Relaxed structures: Aem2 Ta3S2(010) on P63/mcm Ti5Si3(10-11)

3 cells of Ta3S2(010) on 2 of Ti5Si3(10-11), with [100] along [1-210]; the film is strained by −0.5% and −2.5% in the plane and +1.7% along its normal. The learned potential PET-MAD placed the film on the substrate, for up to three pairs of terminations. DFT then relaxed up to 6 Å on each side of the interface, with the rest of the substrate held and the rest of the film rigid, and the same atoms of each slab alone.

The interface (48 S, 36 Si, 72 Ta and 60 Ti atoms), relaxed in r2SCAN+rVV10:
216
Lattice="7.44 0 0 0 16.4391 0 0 0 43.2" pbc="T T F"
Ti 3.822 6.325 7.516
Ti 0.102 14.544 7.516
Si 5.296 4.081 7.668
Si 1.576 12.301 7.668
Si 6.769 0.535 7.851
Si 3.049 8.754 7.851
Ti 0.12 3.048 8.021
Ti 3.84 11.268 8.021
Ti 1.873 0.364 8.055
Ti 5.593 8.583 8.055
Si 1.449 5.218 8.274
Si 5.169 13.437 8.274
Ti 4.697 1.747 8.873
Ti 0.977 9.966 8.873
Ti 6.547 5.961 8.96
Ti 2.827 14.181 8.96
Si 2.264 2.45 9.419
Si 5.984 10.67 9.419
Ti 3.659 4.687 9.471
Ti 7.379 12.906 9.471
Ti 1.847 7.188 9.786
Ti 5.567 15.408 9.786
Si 4.495 7.132 9.881
Si 0.775 15.351 9.881
Si 5.996 3.623 10.147
Si 2.276 11.843 10.147
Ti 0.006 1.443 10.177
Ti 3.726 9.662 10.177
Ti 2.792 0.172 10.831
Ti 0.934 4.308 10.815
Ti 6.512 8.392 10.831
Ti 4.654 12.528 10.815
Si 5.184 0.898 11.396
Si 1.465 9.118 11.396
Ti 3.745 3.089 11.466
Ti 0.025 11.308 11.466
Ti 5.594 5.53 11.838
Si 2.925 5.567 11.811
Ti 1.874 13.75 11.838
Si 6.645 13.786 11.811
Si 1.47 2.001 12.235
Ti 3.713 8.043 12.178
Si 5.19 10.22 12.235
Ti 7.433 16.262 12.178
Ti 6.51 2.698 12.809
Ti 0.93 6.808 12.81
Ti 2.79 10.918 12.809
Ti 4.65 15.028 12.81
Si 5.987 7.518 13.399
Si 2.257 15.753 13.374
Ti 3.719 1.513 13.489
Ti 0.004 9.711 13.481
Si 4.532 3.983 13.814
Si 0.817 12.195 13.765
Ti 5.617 12.151 13.844
Ti 1.856 3.955 13.882
Ti 7.418 14.654 14.112
Si 5.991 0.42 14.225
Ti 3.722 6.439 14.219
Si 2.262 8.605 14.258
Ti 2.823 13.422 14.747
Ti 0.948 1.152 14.792
Ti 4.675 9.328 14.842
Ti 6.525 5.194 14.875
Si 5.182 14.121 15.43
Ti 3.751 16.294 15.407
Ti 7.434 8.027 15.51
Si 1.466 5.869 15.591
Ti 1.894 10.662 15.689
Ti 5.589 2.396 15.773
Si 2.963 2.316 15.912
Si 6.708 10.542 15.892
Ti 0.051 13.075 16.089
Si 1.48 15.301 16.089
Ti 3.762 4.77 16.206
Si 5.222 6.969 16.398
Ti 4.653 11.787 16.678
Ti 2.816 7.79 16.819
Ti 6.471 15.996 16.783
Ti 0.939 3.528 16.887
Si 2.35 12.574 17.275
Si 5.961 4.307 17.415
Si 0.73 9.251 17.521
Ti 3.662 14.744 17.526
Si 4.367 0.884 17.606
Ti 1.834 0.756 17.715
Ti 5.588 9.107 17.835
Ti 7.434 6.596 17.95
Si 5.909 13.67 18.048
Si 2.237 5.445 18.084
Ti 0.136 11.629 18.247
Ti 0.873 14.638 18.448
Ti 3.657 3.158 18.479
Ti 2.886 10.142 18.575
Ti 6.411 1.901 18.786
Ti 4.606 6.287 18.9
S 1.391 2.434 19.388
S 6.646 16.031 19.522
S 1.501 7.932 19.637
S 6.592 5.167 19.806
S 6.26 10.433 19.808
S 1.529 13.035 19.853
S 4.79 2.348 20.724
Ta 1.101 0.357 20.903
S 3.456 5.076 20.934
S 4.629 7.794 20.918
S 3.312 10.544 20.945
Ta 6.936 13.984 20.943
Ta 1.155 5.833 20.959
Ta 6.958 8.445 20.996
S 3.406 16.033 20.981
Ta 7.098 3.154 21.111
Ta 0.938 11.125 21.079
S 4.634 13.27 21.059
Ta 5.672 0.298 21.829
Ta 2.482 3.009 21.858
Ta 2.395 8.46 21.935
Ta 2.4 13.98 21.942
Ta 5.649 5.757 21.989
Ta 5.561 11.202 22.015
Ta 5.156 2.884 23.306
Ta 2.949 0.173 23.357
Ta 0.379 1.607 23.387
Ta 0.323 4.362 23.424
Ta 2.954 5.611 23.358
Ta 0.36 7.075 23.422
Ta 5.129 8.336 23.352
Ta 2.879 11.087 23.364
Ta 0.327 12.567 23.428
Ta 5.152 13.886 23.388
Ta 0.28 15.322 23.368
Ta 0.242 9.797 23.45
Ta 5.655 0.267 24.834
Ta 2.409 2.995 24.825
Ta 5.655 5.747 24.834
Ta 2.409 8.475 24.825
Ta 5.655 11.227 24.834
Ta 2.409 13.954 24.825
S 4.695 2.356 25.715
S 3.401 5.067 25.708
S 4.695 7.835 25.715
S 3.401 10.547 25.708
S 4.695 13.315 25.715
S 3.401 16.027 25.708
Ta 1.093 0.246 25.845
Ta 1.093 5.725 25.845
Ta 1.093 11.205 25.845
Ta 7.011 3.012 25.859
Ta 7.011 8.491 25.859
Ta 7.011 13.971 25.859
S 1.618 2.319 27.035
S 6.463 5.07 27.038
S 1.618 7.799 27.035
S 6.463 10.55 27.038
S 1.618 13.278 27.035
S 6.463 16.03 27.038
S 6.468 2.335 28.475
S 1.62 5.063 28.48
S 6.468 7.815 28.475
S 1.62 10.542 28.48
S 6.468 13.294 28.475
S 1.62 16.022 28.48
Ta 7.015 0.279 29.657
Ta 1.097 2.991 29.67
Ta 7.015 5.758 29.657
Ta 1.097 8.471 29.67
Ta 7.015 11.238 29.657
Ta 1.097 13.95 29.67
S 3.402 2.323 29.803
S 4.698 5.096 29.794
S 3.402 7.803 29.803
S 4.698 10.575 29.794
S 3.402 13.283 29.803
S 4.698 16.055 29.794
Ta 2.413 0.255 30.692
Ta 5.656 3.009 30.678
Ta 2.413 5.735 30.692
Ta 5.656 8.488 30.678
Ta 2.413 11.215 30.692
Ta 5.656 13.968 30.678
Ta 5.178 0.159 32.137
Ta 0.287 1.58 32.099
Ta 2.909 2.904 32.139
Ta 0.347 4.318 32.098
Ta 5.178 5.639 32.137
Ta 0.287 7.059 32.099
Ta 2.909 8.384 32.139
Ta 0.347 9.797 32.098
Ta 5.178 11.118 32.137
Ta 0.287 12.539 32.099
Ta 2.909 13.864 32.139
Ta 0.347 15.277 32.098
Ta 2.426 0.243 33.581
Ta 5.644 2.983 33.571
Ta 2.426 5.723 33.581
Ta 5.644 8.463 33.571
Ta 2.426 11.202 33.581
Ta 5.644 13.942 33.571
Ta 7.021 0.249 34.503
S 3.36 2.346 34.52
Ta 1.052 2.984 34.502
S 4.715 5.084 34.518
Ta 7.021 5.729 34.503
S 3.36 7.826 34.52
Ta 1.052 8.464 34.502
S 4.715 10.564 34.518
Ta 7.021 11.208 34.503
S 3.36 13.306 34.52
Ta 1.052 13.944 34.502
S 4.715 16.043 34.518
S 6.579 2.258 35.826
S 1.489 4.992 35.828
S 6.579 7.738 35.826
S 1.489 10.472 35.828
S 6.579 13.217 35.826
S 1.489 15.952 35.828

The strained slab of Aem2 Ta3S2(010) alone (48 S and 72 Ta atoms), relaxed in r2SCAN+rVV10:
120
Lattice="7.44 0 0 0 16.4391 0 0 0 30.24" pbc="T T F"
S 1.508 2.225 7.026
S 6.616 4.966 7.028
S 1.508 7.705 7.026
S 6.616 10.446 7.028
S 1.508 13.184 7.026
S 6.616 15.925 7.028
Ta 1.099 0.188 8.34
Ta 7.026 2.929 8.34
Ta 1.099 5.668 8.339
Ta 7.026 8.408 8.34
Ta 1.099 11.148 8.339
Ta 7.026 13.888 8.34
S 4.712 2.273 8.368
S 3.413 5.013 8.366
S 4.712 7.752 8.368
S 3.413 10.492 8.366
S 4.712 13.232 8.368
S 3.413 15.972 8.366
Ta 5.702 0.196 9.28
Ta 2.423 2.933 9.277
Ta 5.702 5.676 9.281
Ta 2.423 8.413 9.277
Ta 5.702 11.155 9.28
Ta 2.423 13.893 9.277
Ta 2.915 0.106 10.735
Ta 5.215 2.85 10.737
Ta 2.915 5.586 10.735
Ta 5.215 8.33 10.737
Ta 2.915 11.066 10.735
Ta 5.215 13.81 10.737
Ta 0.373 1.566 10.766
Ta 0.313 4.306 10.764
Ta 0.373 7.046 10.766
Ta 0.313 9.786 10.764
Ta 0.373 12.525 10.766
Ta 0.313 15.266 10.764
Ta 5.683 0.216 12.197
Ta 2.438 2.944 12.188
Ta 5.683 5.696 12.197
Ta 2.438 8.423 12.188
Ta 5.683 11.175 12.197
Ta 2.438 13.903 12.188
S 4.724 2.304 13.078
S 3.429 5.016 13.071
S 4.724 7.784 13.078
S 3.429 10.495 13.071
S 4.724 13.263 13.078
S 3.429 15.975 13.071
Ta 1.121 0.194 13.208
Ta 7.039 2.96 13.222
Ta 1.121 5.674 13.208
Ta 7.039 8.44 13.222
Ta 1.121 11.153 13.208
Ta 7.039 13.919 13.222
S 1.647 2.268 14.398
S 6.491 5.019 14.401
S 1.647 7.747 14.398
S 6.491 10.498 14.401
S 1.647 13.227 14.398
S 6.491 15.978 14.401
S 6.497 2.283 15.838
S 1.649 5.011 15.843
S 6.497 7.763 15.838
S 1.649 10.491 15.843
S 6.497 13.243 15.838
S 1.649 15.97 15.843
Ta 7.044 0.227 17.02
Ta 1.126 2.939 17.033
Ta 7.044 5.707 17.02
Ta 1.126 8.419 17.033
Ta 7.044 11.187 17.02
Ta 1.126 13.899 17.033
S 3.43 2.272 17.166
S 4.727 5.044 17.157
S 3.43 7.751 17.166
S 4.727 10.524 17.157
S 3.43 13.231 17.166
S 4.727 16.003 17.157
Ta 5.685 2.957 18.041
Ta 5.685 8.437 18.041
Ta 5.685 13.916 18.041
Ta 2.442 0.204 18.055
Ta 2.442 5.683 18.055
Ta 2.442 11.163 18.055
Ta 5.206 0.108 19.5
Ta 0.315 1.528 19.462
Ta 2.937 2.853 19.502
Ta 0.376 4.266 19.461
Ta 5.206 5.587 19.5
Ta 0.315 7.008 19.462
Ta 2.937 8.333 19.502
Ta 0.376 9.746 19.461
Ta 5.206 11.067 19.5
Ta 0.315 12.488 19.462
Ta 2.937 13.812 19.502
Ta 0.376 15.226 19.461
Ta 2.455 0.191 20.944
Ta 5.673 2.931 20.934
Ta 2.455 5.671 20.944
Ta 5.673 8.411 20.934
Ta 2.455 11.151 20.944
Ta 5.673 13.891 20.934
Ta 7.05 0.198 21.866
S 3.389 2.295 21.883
Ta 1.081 2.933 21.864
S 4.743 5.032 21.881
Ta 7.05 5.677 21.866
S 3.389 7.775 21.883
Ta 1.081 8.412 21.864
S 4.743 10.512 21.881
Ta 7.05 11.157 21.866
S 3.389 13.254 21.883
Ta 1.081 13.892 21.864
S 4.743 15.992 21.881
S 6.608 2.206 23.189
S 1.518 4.941 23.191
S 6.608 7.686 23.189
S 1.518 10.421 23.191
S 6.608 13.166 23.189
S 1.518 15.9 23.191

The interface (48 S, 36 Si, 72 Ta and 60 Ti atoms), relaxed in r2SCAN+rVV10:
216
Lattice="7.44 0 0 0 16.4391 0 0 0 43.2" pbc="T T F"
Ti 2.866 3.259 7.322
Ti 6.586 11.479 7.322
Si 5.217 4.114 7.729
Ti 3.793 6.278 7.705
Si 1.497 12.334 7.729
Ti 0.073 14.497 7.705
Si 6.757 0.484 8.104
Si 3.037 8.703 8.104
Ti 1.908 0.522 8.234
Ti 5.628 8.741 8.234
Ti 0.069 2.988 8.257
Ti 3.788 11.207 8.257
Si 1.485 5.137 8.432
Si 5.205 13.356 8.432
Ti 4.654 1.768 9.07
Ti 0.934 9.987 9.07
Ti 6.512 5.917 9.155
Ti 2.792 14.137 9.155
Si 2.257 2.509 9.693
Si 5.977 10.729 9.693
Ti 3.71 4.706 9.757
Ti 7.43 12.926 9.757
Ti 1.837 7.146 10.002
Si 4.494 7.165 10.048
Si 0.774 15.385 10.048
Ti 5.557 15.366 10.002
Ti 0.006 1.442 10.411
Si 5.993 3.596 10.433
Ti 3.726 9.661 10.411
Si 2.273 11.816 10.433
Ti 2.786 0.176 11.05
Ti 0.92 4.325 11.063
Ti 6.506 8.395 11.05
Ti 4.64 12.545 11.063
Si 5.179 0.892 11.618
Si 1.459 9.111 11.618
Ti 3.739 3.089 11.738
Ti 0.019 11.309 11.738
Ti 5.585 5.545 12.052
Si 2.915 5.565 12.056
Ti 1.865 13.765 12.052
Si 6.635 13.784 12.056
Ti 3.715 8.032 12.39
Ti 7.435 16.251 12.39
Si 1.464 1.993 12.483
Si 5.184 10.213 12.483
Ti 6.51 2.698 13.045
Ti 0.93 6.808 13.045
Ti 2.79 10.918 13.045
Ti 4.65 15.028 13.045
Si 5.975 7.551 13.583
Si 2.262 15.75 13.605
Ti 3.733 1.48 13.727
Ti 0.006 9.731 13.725
Si 4.537 3.961 14.023
Ti 1.881 3.951 14.06
Si 0.813 12.201 14.051
Ti 5.578 12.174 14.108
Ti 3.705 6.436 14.342
Ti 0.004 14.658 14.439
Si 5.984 0.383 14.516
Si 2.269 8.629 14.466
Ti 6.54 5.248 14.921
Ti 4.661 9.356 15.036
Ti 2.809 13.454 15.002
Ti 0.951 1.082 15.083
Si 1.448 5.935 15.637
Ti 0.004 8.089 15.648
Si 5.175 14.111 15.782
Ti 3.677 16.244 15.754
Ti 5.633 2.442 16.009
Ti 1.879 10.608 16.033
Si 2.96 2.316 16.116
Si 6.681 10.521 16.152
Ti 3.714 4.856 16.308
Si 5.192 7.037 16.358
Ti 7.427 12.973 16.429
Si 1.476 15.118 16.62
Ti 0.895 3.624 16.823
Ti 4.585 11.735 16.93
Ti 2.744 7.761 17.048
Ti 6.52 15.958 17.106
Si 6.02 4.498 17.418
Si 2.221 12.633 17.484
Si 4.43 1.028 17.804
Ti 7.397 6.585 17.784
Ti 5.566 8.981 17.919
Si 0.676 9.141 17.869
Ti 1.886 0.771 18.005
Ti 3.676 14.791 18.159
Si 2.153 5.418 18.277
Si 5.864 13.552 18.285
Ti 3.77 3.395 18.426
Ti 4.615 6.382 18.74
Ti 7.319 11.359 18.746
Ti 0.849 14.381 19.09
S 2.853 7.739 19.727
S 5.17 10.455 19.751
S 5.206 15.965 19.797
S 2.769 13.159 19.899
S 2.46 2.078 19.958
S 5.181 4.599 20.004
S 0.915 10.347 21.003
Ta 3.156 0.037 21.122
S 6.919 2.106 21.137
Ta 3.13 5.579 21.079
S 7.061 7.579 21.114
Ta 4.765 8.366 21.122
Ta 3.207 11.085 21.143
S 7.097 13.097 21.052
Ta 4.78 13.843 21.061
S 0.826 15.827 21.092
Ta 4.562 2.674 21.198
S 0.824 4.845 21.211
Ta 1.867 8.289 22.01
Ta 6.022 0.042 22.103
Ta 6.03 5.538 22.08
Ta 6.112 11.036 22.052
Ta 1.851 13.764 22.115
Ta 1.727 2.772 22.158
Ta 6.494 2.663 23.533
Ta 1.34 5.453 23.533
Ta 3.914 6.887 23.52
Ta 6.58 8.169 23.505
Ta 3.993 9.624 23.533
Ta 1.346 10.901 23.476
Ta 3.943 12.362 23.542
Ta 6.574 13.619 23.498
Ta 3.989 15.081 23.548
Ta 1.324 16.34 23.504
Ta 3.868 1.37 23.586
Ta 3.945 4.132 23.568
Ta 6.035 0.038 24.972
Ta 1.841 2.791 24.981
Ta 6.035 5.518 24.972
Ta 1.841 8.27 24.981
Ta 6.035 10.998 24.972
Ta 1.841 13.75 24.981
S 7.027 2.111 25.855
S 0.881 4.879 25.862
S 7.027 7.59 25.855
S 0.881 10.358 25.862
S 7.027 13.07 25.855
S 0.881 15.838 25.862
Ta 3.197 0.055 26.006
Ta 4.719 2.769 25.992
Ta 3.197 5.535 26.006
Ta 4.719 8.248 25.992
Ta 3.197 11.014 26.006
Ta 4.719 13.728 25.992
S 2.649 2.114 27.185
S 5.244 4.842 27.182
S 2.649 7.593 27.185
S 5.244 10.322 27.182
S 2.649 13.073 27.185
S 5.244 15.802 27.182
S 5.247 2.106 28.627
S 2.655 4.858 28.622
S 5.247 7.586 28.627
S 2.655 10.338 28.622
S 5.247 13.065 28.627
S 2.655 15.817 28.622
Ta 4.724 0.034 29.817
Ta 3.201 2.802 29.804
Ta 4.724 5.514 29.817
Ta 3.201 8.281 29.804
Ta 4.724 10.994 29.817
Ta 3.201 13.761 29.804
S 0.884 2.139 29.941
S 0.884 7.619 29.941
S 0.884 13.098 29.941
S 7.028 4.846 29.95
S 7.028 10.326 29.95
S 7.028 15.806 29.95
Ta 1.842 0.052 30.825
Ta 6.039 2.778 30.839
Ta 1.843 5.532 30.825
Ta 6.039 8.258 30.839
Ta 1.843 11.011 30.825
Ta 6.039 13.738 30.839
Ta 3.973 1.361 32.245
Ta 3.913 4.103 32.246
Ta 3.973 6.841 32.245
Ta 3.913 9.582 32.246
Ta 3.973 12.32 32.245
Ta 3.913 15.062 32.246
Ta 1.364 2.682 32.284
Ta 6.535 5.428 32.286
Ta 1.364 8.162 32.284
Ta 6.535 10.907 32.286
Ta 1.364 13.642 32.284
Ta 6.535 16.387 32.286
Ta 1.831 0.026 33.718
Ta 6.052 2.766 33.728
Ta 1.831 5.506 33.718
Ta 6.052 8.246 33.728
Ta 1.831 10.986 33.718
Ta 6.052 13.725 33.728
Ta 4.678 0.028 34.648
Ta 4.678 5.507 34.648
Ta 4.678 10.987 34.648
S 0.901 2.127 34.665
Ta 3.208 2.772 34.65
S 6.986 4.87 34.667
S 0.901 7.607 34.665
Ta 3.208 8.252 34.65
S 6.986 10.349 34.667
S 0.901 13.087 34.665
Ta 3.208 13.732 34.65
S 6.986 15.829 34.667
S 5.115 2.036 35.975
S 2.766 4.781 35.973
S 5.115 7.516 35.975
S 2.766 10.261 35.973
S 5.115 12.995 35.975
S 2.766 15.74 35.973

The interface (48 S, 36 Si, 72 Ta and 60 Ti atoms), relaxed in r2SCAN+rVV10:
216
Lattice="7.44 0 0 0 16.4391 0 0 0 43.2" pbc="T T F"
Ti 2.867 3.226 7.483
Ti 6.587 11.446 7.483
Ti 0.735 7.548 7.651
Ti 4.455 15.768 7.651
Si 5.199 4.103 7.892
Ti 3.834 6.309 7.867
Si 1.48 12.323 7.892
Ti 0.114 14.529 7.867
Si 6.68 0.494 8.192
Si 2.96 8.714 8.192
Ti 1.885 0.514 8.422
Ti 0.064 3.029 8.439
Ti 5.605 8.733 8.422
Ti 3.784 11.248 8.439
Si 1.495 5.2 8.555
Si 5.215 13.42 8.555
Ti 4.647 1.757 9.232
Ti 0.927 9.977 9.232
Ti 6.514 5.914 9.296
Ti 2.794 14.133 9.296
Si 2.248 2.502 9.87
Ti 3.691 4.692 9.915
Si 5.968 10.722 9.87
Ti 7.411 12.912 9.915
Ti 1.857 7.146 10.228
Si 4.511 7.136 10.245
Si 0.791 15.356 10.245
Ti 5.577 15.365 10.228
Ti 7.437 1.421 10.556
Si 5.991 3.591 10.603
Ti 3.717 9.641 10.556
Si 2.271 11.811 10.603
Ti 2.803 0.171 11.22
Ti 0.921 4.318 11.231
Ti 6.523 8.39 11.22
Ti 4.641 12.538 11.231
Si 5.186 0.901 11.798
Si 1.466 9.12 11.798
Ti 3.737 3.086 11.91
Ti 0.017 11.305 11.91
Ti 5.587 5.538 12.229
Si 2.917 5.552 12.233
Ti 1.867 13.757 12.229
Si 6.637 13.771 12.233
Si 1.459 1.98 12.649
Ti 3.72 8.021 12.551
Si 5.179 10.2 12.649
Ti 0 16.241 12.551
Ti 6.51 2.698 13.217
Ti 0.93 6.808 13.218
Ti 2.79 10.918 13.217
Ti 4.65 15.028 13.218
Si 2.251 15.773 13.75
Si 5.989 7.533 13.799
Ti 3.711 1.51 13.896
Ti 0.014 9.707 13.914
Si 4.542 3.98 14.204
Si 0.808 12.19 14.173
Ti 5.573 12.162 14.248
Ti 1.857 3.938 14.253
Ti 7.412 14.673 14.534
Si 5.961 0.408 14.614
Ti 3.733 6.448 14.608
Si 2.282 8.606 14.66
Ti 2.799 13.494 15.072
Ti 0.912 1.109 15.209
Ti 6.503 5.248 15.266
Ti 4.678 9.303 15.277
Ti 3.696 16.24 15.847
Si 1.469 5.878 15.897
Ti 0.035 8.063 15.929
Si 5.132 14.092 15.902
Ti 1.939 10.645 16.146
Ti 5.574 2.342 16.186
Si 2.938 2.241 16.314
Si 6.702 10.525 16.291
Ti 7.41 13.03 16.428
Ti 3.734 4.739 16.54
Si 1.46 15.169 16.64
Si 5.204 7 16.801
Ti 0.868 3.52 17.072
Ti 6.447 16.006 17.129
Ti 2.772 7.738 17.238
Ti 4.644 11.761 17.166
Si 2.317 12.721 17.465
Si 5.927 4.353 17.67
Si 4.278 0.87 18.005
Ti 0.084 6.533 18.108
Si 0.774 9.298 18.053
Ti 1.647 0.75 18.171
Si 2.241 5.372 18.334
Si 5.912 13.741 18.315
Ti 3.518 14.784 18.35
Ti 5.748 8.981 18.531
Ti 0.245 11.661 18.556
Ti 3.665 3.17 18.759
S 5.528 11.172 19.432
S 1.431 2.664 19.534
S 6.846 16.388 19.515
S 1.751 7.92 19.646
S 1.572 13.475 19.726
S 6.443 5.299 19.799
S 4.69 8.068 20.793
S 4.733 2.568 20.912
Ta 1.103 4.662 20.89
Ta 7.021 7.391 20.929
Ta 0.949 10.02 20.859
Ta 6.907 12.807 20.918
S 3.456 16.28 20.944
Ta 7.056 1.888 20.987
S 3.424 5.333 21.02
S 3.235 10.743 21.015
Ta 1.153 15.53 20.984
S 4.629 13.613 21.055
Ta 5.588 10.115 21.813
Ta 2.449 1.919 21.854
Ta 5.638 4.639 21.95
Ta 2.455 7.383 21.939
Ta 5.696 15.644 21.891
Ta 2.399 12.825 21.951
Ta 5.144 2.011 23.321
Ta 2.906 4.746 23.35
Ta 5.15 7.523 23.288
Ta 0.227 11.509 23.339
Ta 2.948 15.715 23.329
Ta 0.312 0.558 23.38
Ta 0.36 3.299 23.361
Ta 0.286 6.046 23.366
Ta 0.326 8.792 23.353
Ta 2.874 10.199 23.366
Ta 5.138 12.986 23.358
Ta 0.341 14.256 23.373
Ta 2.408 1.903 24.802
Ta 5.653 4.655 24.793
Ta 2.408 7.383 24.802
Ta 5.653 10.135 24.793
Ta 2.408 12.863 24.802
Ta 5.653 15.615 24.793
S 4.661 2.583 25.675
S 3.367 5.295 25.682
S 4.661 8.063 25.675
S 3.367 10.775 25.682
S 4.661 13.543 25.675
S 3.367 16.254 25.682
Ta 6.97 1.925 25.812
Ta 1.051 4.639 25.826
Ta 6.97 7.405 25.812
Ta 1.051 10.119 25.826
Ta 6.97 12.884 25.812
Ta 1.051 15.598 25.826
S 1.599 2.58 27.006
S 6.444 5.331 27.003
S 1.599 8.06 27.006
S 6.444 10.811 27.003
S 1.599 13.54 27.006
S 6.444 16.291 27.003
S 6.442 2.588 28.447
S 1.594 5.316 28.442
S 6.442 8.068 28.447
S 1.594 10.795 28.442
S 6.442 13.547 28.447
S 1.594 16.275 28.442
Ta 1.047 1.892 29.625
Ta 6.965 4.659 29.638
Ta 1.047 7.372 29.625
Ta 6.965 10.139 29.638
Ta 1.047 12.851 29.625
Ta 6.965 15.619 29.638
S 3.364 2.555 29.762
S 4.66 5.327 29.771
S 3.364 8.034 29.762
S 4.66 10.807 29.771
S 3.364 13.514 29.762
S 4.66 16.287 29.771
Ta 2.406 4.642 30.645
Ta 2.406 10.122 30.645
Ta 2.406 15.601 30.645
Ta 5.649 1.915 30.66
Ta 5.649 7.395 30.66
Ta 5.649 12.875 30.66
Ta 0.335 0.591 32.067
Ta 2.885 2.012 32.105
Ta 0.275 3.333 32.066
Ta 5.154 4.746 32.106
Ta 0.335 6.071 32.067
Ta 2.885 7.491 32.105
Ta 0.275 8.812 32.066
Ta 5.154 10.226 32.106
Ta 0.335 11.55 32.067
Ta 2.885 12.971 32.105
Ta 0.275 14.292 32.066
Ta 5.154 15.705 32.106
Ta 5.636 1.928 33.548
Ta 2.418 4.668 33.539
Ta 5.636 7.407 33.548
Ta 2.418 10.147 33.539
Ta 5.636 12.887 33.548
Ta 2.418 15.627 33.539
Ta 1.041 1.922 34.471
S 3.347 2.567 34.485
Ta 7.01 4.666 34.469
S 4.702 5.304 34.488
Ta 1.041 7.401 34.471
S 3.347 8.046 34.485
Ta 7.01 10.146 34.469
S 4.702 10.784 34.488
Ta 1.041 12.881 34.471
S 3.347 13.526 34.485
Ta 7.01 15.625 34.469
S 4.702 16.263 34.488
S 6.573 2.658 35.796
S 1.483 5.393 35.794
S 6.573 8.138 35.796
S 1.483 10.872 35.794
S 6.573 13.617 35.796
S 1.483 16.352 35.794
